Relaxed structures: amorphous Al0.5Si0.5O0.7N0.7 on 4H-SiC

The learned potential PET-MAD made the insulator by melting and quenching. DFT then relaxed each cell, the stacks only partly.

A periodic stack with two interfaces, and hydrogen caps where the channel is cut (Al26C120H24N42O40Si146), relaxed in r2SCAN:
398
Lattice="9.2284 5.328 0 -9.2284 5.328 0 0 0 46.2286" pbc="T T T"
Si 1.572 2.624 0.02
Si 4.623 2.696 0.028
Si -9.169 5.307 0.02
Si -3.026 5.288 0
Si 0.018 5.325 0.075
Si -1.558 7.987 0.057
Si 1.554 8.014 0.131
C -3.032 1.77 0.528
C 0.02 1.758 0.609
C -4.55 4.416 0.644
C -1.505 4.433 0.64
C 1.544 4.407 0.607
C -7.632 4.457 0.63
C 4.613 4.48 0.585
C -6.126 7.095 0.644
C -3.077 7.075 0.619
C 3.098 7.117 0.628
C -1.498 9.763 0.641
C 0 7.101 0.657
Si -3.068 1.775 2.468
Si -0.001 1.773 2.508
Si -7.675 4.447 2.52
Si -4.604 4.437 2.511
Si -1.535 4.434 2.524
Si 1.542 4.43 2.505
Si 4.608 4.454 2.485
Si -6.149 7.101 2.515
Si -3.081 7.092 2.516
Si -0.004 7.101 2.54
Si 3.088 7.105 2.505
Si -1.531 9.77 2.52
C -1.538 0.888 3.142
C 1.538 0.888 3.142
C -6.152 3.552 3.142
C -3.076 3.552 3.142
C 0 3.552 3.142
C 3.076 3.552 3.142
C 6.152 3.552 3.142
C -4.614 6.216 3.142
C -1.538 6.216 3.142
C 1.538 6.216 3.142
C 4.614 6.216 3.142
C 0 8.88 3.142
Si -1.538 0.888 5.036
Si 1.538 0.888 5.036
Si -6.152 3.552 5.036
Si -3.076 3.552 5.036
Si 0 3.552 5.036
Si 3.076 3.552 5.036
Si 6.152 3.552 5.036
Si -4.614 6.216 5.036
Si -1.538 6.216 5.036
Si 1.538 6.216 5.036
Si 4.614 6.216 5.036
Si 0 8.88 5.036
C -3.076 1.776 5.666
C 0 1.776 5.666
C 3.076 1.776 5.666
C -7.69 4.44 5.666
C -4.614 4.44 5.666
C -1.538 4.44 5.666
C 1.538 4.44 5.666
C 4.614 4.44 5.666
C 7.69 4.44 5.666
C -3.076 7.104 5.666
C 0 7.104 5.666
C 3.076 7.104 5.666
Si -3.076 1.776 7.554
Si 0 1.776 7.554
Si 3.076 1.776 7.554
Si -7.69 4.44 7.554
Si -4.614 4.44 7.554
Si -1.538 4.44 7.554
Si 1.538 4.44 7.554
Si 4.614 4.44 7.554
Si 7.69 4.44 7.554
Si -3.076 7.104 7.554
Si 0 7.104 7.554
Si 3.076 7.104 7.554
C 0 0 8.178
C -4.614 2.664 8.178
C -1.538 2.664 8.178
C 1.538 2.664 8.178
C 4.614 2.664 8.178
C -6.152 5.328 8.178
C -3.076 5.328 8.178
C 0 5.328 8.178
C 3.076 5.328 8.178
C 6.152 5.328 8.178
C -1.538 7.992 8.178
C 1.538 7.992 8.178
Si 0 0 10.071
Si -4.614 2.664 10.071
Si -1.538 2.664 10.071
Si 1.538 2.664 10.071
Si 4.614 2.664 10.071
Si -6.152 5.328 10.071
Si -3.076 5.328 10.071
Si 0 5.328 10.071
Si 3.076 5.328 10.071
Si 6.152 5.328 10.071
Si -1.538 7.992 10.071
Si 1.538 7.992 10.071
C -3.076 1.776 10.702
C 0 1.776 10.702
C 3.076 1.776 10.702
C -7.69 4.44 10.702
C -4.614 4.44 10.702
C -1.538 4.44 10.702
C 1.538 4.44 10.702
C 4.614 4.44 10.702
C 7.69 4.44 10.702
C -3.076 7.104 10.702
C 0 7.104 10.702
C 3.076 7.104 10.702
H -3.076 1.776 11.772
H 0 1.776 11.772
H 3.076 1.776 11.772
H -7.69 4.44 11.772
H -4.614 4.44 11.772
H -1.538 4.44 11.772
H 1.538 4.44 11.772
H 4.614 4.44 11.772
H 7.69 4.44 11.772
H -3.076 7.104 11.772
H 0 7.104 11.772
H 3.076 7.104 11.772
H -3.076 1.776 15.632
H 0 1.776 15.632
H 3.076 1.776 15.632
H -7.69 4.44 15.632
H -4.614 4.44 15.632
H -1.538 4.44 15.632
H 1.538 4.44 15.632
H 4.614 4.44 15.632
H 7.69 4.44 15.632
H -3.076 7.104 15.632
H 0 7.104 15.632
H 3.076 7.104 15.632
C -3.076 1.776 16.702
C 0 1.776 16.702
C 3.076 1.776 16.702
C -7.69 4.44 16.702
C -4.614 4.44 16.702
C -1.538 4.44 16.702
C 1.538 4.44 16.702
C 4.614 4.44 16.702
C 7.69 4.44 16.702
C -3.076 7.104 16.702
C 0 7.104 16.702
C 3.076 7.104 16.702
Si 0 0 17.333
Si -4.614 2.664 17.333
Si -1.538 2.664 17.333
Si 1.538 2.664 17.333
Si 4.614 2.664 17.333
Si -6.152 5.328 17.333
Si -3.076 5.328 17.333
Si 0 5.328 17.333
Si 3.076 5.328 17.333
Si 6.152 5.328 17.333
Si -1.538 7.992 17.333
Si 1.538 7.992 17.333
C 0 0 19.227
C -4.614 2.664 19.227
C -1.538 2.664 19.227
C 1.538 2.664 19.227
C 4.614 2.664 19.227
C -6.152 5.328 19.227
C -3.076 5.328 19.227
C 0 5.328 19.227
C 3.076 5.328 19.227
C 6.152 5.328 19.227
C -1.538 7.992 19.227
C 1.538 7.992 19.227
Si -3.076 1.776 19.85
Si 0 1.776 19.85
Si 3.076 1.776 19.85
Si -7.69 4.44 19.85
Si -4.614 4.44 19.85
Si -1.538 4.44 19.85
Si 1.538 4.44 19.85
Si 4.614 4.44 19.85
Si 7.69 4.44 19.85
Si -3.076 7.104 19.85
Si 0 7.104 19.85
Si 3.076 7.104 19.85
C -3.076 1.776 21.738
C 0 1.776 21.738
C 3.076 1.776 21.738
C -7.69 4.44 21.738
C -4.614 4.44 21.738
C -1.538 4.44 21.738
C 1.538 4.44 21.738
C 4.614 4.44 21.738
C 7.69 4.44 21.738
C -3.076 7.104 21.738
C 0 7.104 21.738
C 3.076 7.104 21.738
Si -1.538 0.888 22.368
Si 1.538 0.888 22.368
Si -6.152 3.552 22.368
Si -3.076 3.552 22.368
Si 0 3.552 22.368
Si 3.076 3.552 22.368
Si 6.152 3.552 22.368
Si -4.614 6.216 22.368
Si -1.538 6.216 22.368
Si 1.538 6.216 22.368
Si 4.614 6.216 22.368
Si 0 8.88 22.368
C -1.538 0.888 24.262
C 1.538 0.888 24.262
C -6.152 3.552 24.262
C -3.076 3.552 24.262
C 0 3.552 24.262
C 3.076 3.552 24.262
C 6.152 3.552 24.262
C -4.614 6.216 24.262
C -1.538 6.216 24.262
C 1.538 6.216 24.262
C 4.614 6.216 24.262
C 0 8.88 24.262
Si -3.086 1.786 24.91
Si -0.007 1.777 24.882
Si -4.617 4.437 24.904
Si -1.544 4.429 24.909
Si 1.538 4.436 24.874
Si 4.607 4.44 24.862
Si -7.689 4.46 24.878
Si -6.154 7.102 24.875
Si -3.07 7.106 24.932
Si -0.008 7.109 24.896
Si 3.066 7.105 24.881
Si -1.542 9.748 24.892
C 4.577 4.443 26.729
C -0.036 1.788 26.75
C 3.07 1.787 26.75
C -4.636 4.436 26.784
C -1.548 4.429 26.818
C 1.531 4.428 26.753
C -7.705 4.511 26.758
C -0.015 7.111 26.809
C 3.01 7.109 26.764
C 6.096 7.117 26.807
C -1.566 9.721 26.774
C -3.083 7.101 26.924
Si 0.011 5.311 27.344
Si 6.104 5.309 27.341
Si 1.508 8.08 27.336
Si 1.513 2.65 27.369
Si 4.574 2.7 27.362
Si 3.046 5.337 27.361
Si -6.147 5.364 27.433
Si 9.165 5.353 27.362
Si -1.575 2.636 27.466
Si -3.096 5.277 27.486
Si 4.507 7.991 27.47
Si -1.52 7.955 27.569
O 4.317 2.872 29.046
O 0.108 5.247 28.976
N 6.081 5.251 29.038
O 3.18 5.393 29.01
O 1.395 8.434 28.952
N 1.6 2.54 29.079
N 8.894 5.257 29.09
N 4.094 8.129 29.144
N -1.489 2.357 29.192
N -3.226 5.032 29.166
N -5.933 5.559 29.197
N -1.109 7.807 29.531
Si 3.043 1.881 29.712
Si -4.736 4.332 29.747
Si 7.408 6.062 29.66
Si 0.12 9.087 29.778
Al 4.645 4.602 29.995
Al 0.092 2.599 30.08
Al 3.025 6.897 30.176
Si -0.103 6.204 30.274
Si -2.801 5.339 30.816
N 1.304 6.776 30.967
O 4.206 5.989 31.111
N 3.167 2.326 31.337
N -1.143 5.285 31.281
O 7.293 5.935 31.341
N -4.05 4.274 31.356
N -3.298 6.802 31.411
Al -2.093 8.181 31.35
N 0.176 9.428 31.44
N 5.573 3.916 31.616
N 0.354 1.757 31.679
Si -0.427 0.281 32.148
Si -4.479 7.759 32.103
O 3.065 8.457 32.106
Al 1.36 8.128 32.198
Al 5.39 5.657 32.33
Si 1.826 2.111 32.453
Si -4.741 3.59 32.723
O -1.263 7.638 32.939
Al -1.216 5.841 33.089
O -6.992 5.987 33.152
O 5.247 7.51 33.193
N 1.811 3.406 33.534
N 8.418 5.124 33.701
N -4.847 7.581 33.794
O 4.571 5.167 33.905
O 0.266 5.628 33.924
O -2.47 5.1 34.038
O 1.21 8.261 33.963
Si -5.785 6.207 34.242
Al -0.531 8.682 34.166
Al 3.451 3.836 34.273
N -5.049 4.553 34.319
Si 0.852 4.315 34.608
Al 5.009 6.654 34.777
Al 2.591 8.706 35.058
Si 7.855 5.459 35.303
Si -3.364 4.98 35.358
O 2.305 4.841 35.47
N 6.607 6.542 35.489
O -0.216 3.647 35.584
O -6.601 6.65 35.584
O -1.6 9.051 35.604
N 3.637 7.337 35.835
Al -1.459 2.528 36.147
O 1.602 9.639 36.08
N -0.227 1.004 36.233
Si -7.861 5.871 36.323
N -3.444 6.237 36.527
Si 2.498 6.168 36.517
N -3.013 3.731 36.561
O 1.113 6.899 36.8
Al -2.591 7.977 36.857
Al -4.417 2.656 37.334
O 5.359 3.731 37.481
O 3.173 5.66 37.838
Si -3.485 5.016 37.851
O -7.319 6.025 37.879
N -5.082 4.253 38.124
N -1.351 7.5 38.083
O 5.847 7.12 38.42
Al 0.452 7.314 38.396
Si -6.542 4.773 38.81
Si 4.762 3.774 38.997
Al 1.753 2.039 39.11
O 1.634 8.861 39.16
O 0.062 2.123 39.435
N 3.021 3.347 39.44
N -2.648 5.242 39.35
Al 2.805 5.308 39.523
Si -2.189 6.959 39.47
Si 6.068 6.251 39.763
N -3.702 7.798 39.845
N 4.689 5.268 39.935
N 1.261 6.327 39.909
N -6.534 5.968 40.088
N 7.469 5.352 40.228
Si -0.812 1.43 40.636
Al -5.301 7.351 40.647
O -2.305 2.341 40.716
N -1.155 7.473 40.733
Al 1.442 8.03 40.912
Al -2.629 4.188 41.001
Al -2.012 9.041 41.174
Al -0.155 6.082 41.341
Si -7.353 5.819 41.614
N 0.361 1.349 41.936
O -4.034 4.331 42.02
N 1.744 9.532 42
N -1.163 4.71 42.099
O -6.158 6.988 42.221
O 5.886 3.491 42.395
N 0.913 7.058 42.487
O -1.059 9.456 42.748
Al 0.579 9.036 43.325
Al 0.1 1.677 43.739
Al -4.523 4.308 43.664
Si -1.325 4.473 43.748
Si -2.432 9.158 43.662
Si 1.457 6.423 43.903
Al -5.94 7.116 43.959
N -1.143 2.887 44.426
O -2.803 5.037 44.517
N -5.764 5.399 44.498
N 2.675 5.531 44.478
O 1.641 2.363 44.557
O 4.548 2.749 44.638
O -4.581 2.81 44.56
O 6.338 5.107 44.569
O -9.034 5.346 44.576
O -0.102 5.464 44.577
O -1.73 8.034 44.654
O 1.319 7.993 44.697
Si -1.474 2.681 46.142
Si 3.032 5.367 46.103
Si -4.592 2.663 46.163
Si -6.038 5.312 46.174
Si 6.188 5.304 46.197
